Relaxed crystal structures

GdPtIn (P-62m), relaxed in r2SCAN:
{"group": "P-62m", "cell": {"a": 7.614, "c": 3.963}, "sites": [["Gd", "3f", 0.408, 0, 0], ["In", "3g", 0.7443, 0, 0.5], ["Pt", "1a", 0, 0, 0], ["Pt", "2d", "1/3", "2/3", 0.5]]}

Gd6AuBi2 (P-62m), relaxed in r2SCAN:
{"group": "P-62m", "cell": {"a": 8.495, "c": 4.272}, "sites": [["Gd", "3f", 0.4063, 0, 0], ["Gd", "3g", 0.7549, 0, 0.5], ["Au", "1a", 0, 0, 0], ["Bi", "2d", "1/3", "2/3", 0.5]]}

La3Gd3AuBi2 (P-62m), relaxed in r2SCAN:
{"group": "P-62m", "cell": {"a": 8.64, "c": 4.465}, "sites": [["La", "3f", 0.4038, 0, 0], ["Gd", "3g", 0.761, 0, 0.5], ["Au", "1a", 0, 0, 0], ["Bi", "2d", "1/3", "2/3", 0.5]]}

Gd6PtAu2 (P-62m), relaxed in PBE:
{"group": "P-62m", "cell": {"a": 8.33, "c": 4.04}, "sites": [["Gd", "3f", 0.4081, 0, 0], ["Gd", "3g", 0.7489, 0, 0.5], ["Pt", "1a", 0, 0, 0], ["Au", "2d", "1/3", "2/3", 0.5]]}

Gd6Ag2Au (P-62m), relaxed in r2SCAN:
{"group": "P-62m", "cell": {"a": 8.617, "c": 3.931}, "sites": [["Gd", "3f", 0.4061, 0, 0], ["Gd", "3g", 0.7431, 0, 0.5], ["Au", "1a", 0, 0, 0], ["Ag", "2d", "1/3", "2/3", 0.5]]}

LaGdAu (Amm2), relaxed in r2SCAN:
{"group": "Amm2", "cell": {"a": 4.988, "b": 12.773, "c": 8.28}, "sites": [["La", "2a", 0, 0, 0], ["La", "4d", 0, 0.1968, 0.404], ["Gd", "2b", 0.5, 0, 0.3294], ["Gd", "4e", 0.5, 0.1348, 0.7196], ["Au", "2a", 0, 0, 0.6176], ["Au", "4e", 0.5, 0.1616, 0.0742]]}

Gd6PtAg2 (P-62m), relaxed in r2SCAN:
{"group": "P-62m", "cell": {"a": 8.557, "c": 3.907}, "sites": [["Gd", "3f", 0.4059, 0, 0], ["Gd", "3g", 0.7517, 0, 0.5], ["Pt", "1a", 0, 0, 0], ["Ag", "2d", "1/3", "2/3", 0.5]]}

Gd6IrAg2 (P-62m), relaxed in r2SCAN:
{"group": "P-62m", "cell": {"a": 8.453, "c": 3.937}, "sites": [["Gd", "3f", 0.404, 0, 0], ["Gd", "3g", 0.7559, 0, 0.5], ["Ir", "1a", 0, 0, 0], ["Ag", "2d", "1/3", "2/3", 0.5]]}

Gd6IrAu2 (P-62m), relaxed in r2SCAN:
{"group": "P-62m", "cell": {"a": 8.245, "c": 4.023}, "sites": [["Gd", "3f", 0.407, 0, 0], ["Gd", "3g", 0.7531, 0, 0.5], ["Ir", "1a", 0, 0, 0], ["Au", "2d", "1/3", "2/3", 0.5]]}
